Relaxed structures: IrNiSi4

In IrNiSi4, one Si atom in 16 (4-fold site) was replaced by Zn, Ge or Sb. All runs used one cell of 24 atoms, in which the atoms and the lattice relaxed.

IrNiSi4 (R-3m), relaxed in r2SCAN:
{"group": "R-3m", "cell": {"a": 3.911, "c": 19.24}, "sites": [["Ir", "3b", 0, 0, 0.5], ["Ni", "3a", 0, 0, 0], ["Si", "6c", 0, 0, 0.1209], ["Si", "6c", 0, 0, 0.3726]]}

IrNiSi4 (R-3m), relaxed in r2SCAN+SOC:
{"group": "R-3m", "cell": {"a": 3.909, "c": 19.237}, "sites": [["Ir", "3b", 0, 0, 0.5], ["Ni", "3a", 0, 0, 0], ["Si", "6c", 0, 0, 0.121], ["Si", "6c", 0, 0, 0.3726]]}

Zn substituting for Si (4-fold site) in IrNiSi4 (R-3m), 1 in 16, relaxed in r2SCAN:
{"group": "R3m", "cell": {"a": 7.814, "c": 19.332}, "sites": [["Ir", "3a", 0, 0, 0.502], ["Ir", "9b", 0.1714, 0.3429, 0.8308], ["Ni", "3a", 0, 0, 0.0038], ["Ni", "9b", 0.0013, 0.5006, 0.0001], ["Si", "3a", 0, 0, 0.1205], ["Si", "3a", 0, 0, 0.3739], ["Si", "3a", 0, 0, 0.6283], ["Si", "9b", 0.0001, 0.5001, 0.3717], ["Si", "9b", 0.001, 0.5005, 0.6264], ["Si", "9b", 0.1668, 0.3336, 0.2131], ["Si", "9b", 0.1672, 0.3344, 0.4545], ["Zn", "3a", 0, 0, 0.882]]}

Zn substituting for Si (4-fold site) in IrNiSi4 (R-3m), 1 in 16, relaxed in PBEsol:
{"group": "R3m", "cell": {"a": 7.814, "c": 19.338}, "sites": [["Ir", "3a", 0, 0, 0.4988], ["Ir", "9b", 0.009, 0.5045, 0.5023], ["Ni", "3a", 0, 0, 0.9959], ["Ni", "9b", 0.167, 0.334, 0.3333], ["Si", "3a", 0, 0, 0.3722], ["Si", "3a", 0, 0, 0.6265], ["Si", "3a", 0, 0, 0.8793], ["Si", "9b", 0.0005, 0.5002, 0.1203], ["Si", "9b", 0.0017, 0.5009, 0.8789], ["Si", "9b", 0.1667, 0.3335, 0.9615], ["Si", "9b", 0.1675, 0.335, 0.7069], ["Zn", "3a", 0, 0, 0.1176]]}

Zn substituting for Si (4-fold site) in IrNiSi4 (R-3m), 1 in 16, relaxed in r2SCAN+SOC:
{"group": "R3m", "cell": {"a": 7.814, "c": 19.316}, "sites": [["Ir", "3a", 0, 0, 0.5019], ["Ir", "9b", 0.1713, 0.3427, 0.8308], ["Ni", "3a", 0, 0, 0.0038], ["Ni", "9b", 0.0013, 0.5007, 0.0001], ["Si", "3a", 0, 0, 0.1206], ["Si", "3a", 0, 0, 0.3739], ["Si", "3a", 0, 0, 0.6282], ["Si", "9b", 0.0001, 0.5, 0.3717], ["Si", "9b", 0.0011, 0.5006, 0.6263], ["Si", "9b", 0.1668, 0.3335, 0.2129], ["Si", "9b", 0.1672, 0.3345, 0.4547], ["Zn", "3a", 0, 0, 0.882]]}

Ge substituting for Si (4-fold site) in IrNiSi4 (R-3m), 1 in 16, relaxed in r2SCAN:
{"group": "R3m", "cell": {"a": 7.844, "c": 19.309}, "sites": [["Ge", "3a", 0, 0, 0.1204], ["Ir", "3a", 0, 0, 0.4965], ["Ir", "9b", 0.0056, 0.5028, 0.5021], ["Ni", "3a", 0, 0, 0.9991], ["Ni", "9b", 0.1675, 0.3349, 0.3331], ["Si", "3a", 0, 0, 0.3707], ["Si", "3a", 0, 0, 0.6253], ["Si", "3a", 0, 0, 0.8801], ["Si", "9b", 0.0003, 0.5001, 0.6281], ["Si", "9b", 0.0037, 0.5018, 0.3729], ["Si", "9b", 0.1674, 0.3347, 0.4541], ["Si", "9b", 0.168, 0.336, 0.2124]]}

Ge substituting for Si (4-fold site) in IrNiSi4 (R-3m), 1 in 16, relaxed in PBEsol:
{"group": "R3m", "cell": {"a": 7.837, "c": 19.342}, "sites": [["Ge", "3a", 0, 0, 0.8794], ["Ir", "3a", 0, 0, 0.5044], ["Ir", "9b", 0.1697, 0.3393, 0.8309], ["Ni", "3a", 0, 0, 0.0007], ["Ni", "9b", 0.0018, 0.5009, 0.0003], ["Si", "3a", 0, 0, 0.1194], ["Si", "3a", 0, 0, 0.3752], ["Si", "3a", 0, 0, 0.6298], ["Si", "9b", 0.0018, 0.5009, 0.8794], ["Si", "9b", 0.003, 0.5015, 0.121], ["Si", "9b", 0.1669, 0.3338, 0.7051], ["Si", "9b", 0.1685, 0.337, 0.9603]]}

Ge substituting for Si (4-fold site) in IrNiSi4 (R-3m), 1 in 16, relaxed in r2SCAN+SOC:
{"group": "R3m", "cell": {"a": 7.84, "c": 19.308}, "sites": [["Ge", "3a", 0, 0, 0.8796], ["Ir", "3a", 0, 0, 0.5035], ["Ir", "9b", 0.1693, 0.3386, 0.8312], ["Ni", "3a", 0, 0, 0.001], ["Ni", "9b", 0.0017, 0.5009, 0.0002], ["Si", "3a", 0, 0, 0.1201], ["Si", "3a", 0, 0, 0.3747], ["Si", "3a", 0, 0, 0.6293], ["Si", "9b", 0.0014, 0.5007, 0.8791], ["Si", "9b", 0.0027, 0.5014, 0.121], ["Si", "9b", 0.1668, 0.3336, 0.7053], ["Si", "9b", 0.1685, 0.337, 0.9605]]}

Sb substituting for Si (4-fold site) in IrNiSi4 (R-3m), 1 in 16, relaxed in r2SCAN:
{"group": "R3m", "cell": {"a": 7.897, "c": 19.557}, "sites": [["Ir", "3a", 0, 0, 0.5085], ["Ir", "9b", 0.1728, 0.3455, 0.8283], ["Ni", "3a", 0, 0, 0.0022], ["Ni", "9b", 0.0041, 0.502, 0.0006], ["Sb", "3a", 0, 0, 0.8792], ["Si", "3a", 0, 0, 0.1177], ["Si", "3a", 0, 0, 0.3781], ["Si", "3a", 0, 0, 0.6317], ["Si", "9b", 0.0038, 0.5019, 0.8794], ["Si", "9b", 0.0093, 0.5046, 0.1202], ["Si", "9b", 0.167, 0.334, 0.7048], ["Si", "9b", 0.1734, 0.3469, 0.9609]]}

Sb substituting for Si (4-fold site) in IrNiSi4 (R-3m), 1 in 16, relaxed in PBEsol:
{"group": "R3m", "cell": {"a": 7.9, "c": 19.517}, "sites": [["Ir", "3a", 0, 0, 0.5087], ["Ir", "9b", 0.173, 0.3459, 0.8283], ["Ni", "3a", 0, 0, 0.0022], ["Ni", "9b", 0.0036, 0.5018, 0.0006], ["Sb", "3a", 0, 0, 0.8791], ["Si", "3a", 0, 0, 0.1177], ["Si", "3a", 0, 0, 0.3778], ["Si", "3a", 0, 0, 0.6321], ["Si", "9b", 0.0038, 0.5019, 0.8793], ["Si", "9b", 0.0092, 0.5046, 0.1204], ["Si", "9b", 0.1671, 0.3342, 0.7044], ["Si", "9b", 0.1734, 0.3468, 0.9612]]}

Sb substituting for Si (4-fold site) in IrNiSi4 (R-3m), 1 in 16, relaxed in r2SCAN+SOC:
{"group": "R3m", "cell": {"a": 7.904, "c": 19.519}, "sites": [["Ir", "3a", 0, 0, 0.4923], ["Ir", "9b", 0.0119, 0.5059, 0.5047], ["Ni", "3a", 0, 0, 0.9975], ["Ni", "9b", 0.1685, 0.3369, 0.3329], ["Sb", "3a", 0, 0, 0.1207], ["Si", "3a", 0, 0, 0.3687], ["Si", "3a", 0, 0, 0.6224], ["Si", "3a", 0, 0, 0.8817], ["Si", "9b", 0.0005, 0.5002, 0.6285], ["Si", "9b", 0.0135, 0.5068, 0.3722], ["Si", "9b", 0.1684, 0.3368, 0.4543], ["Si", "9b", 0.1712, 0.3423, 0.213]]}
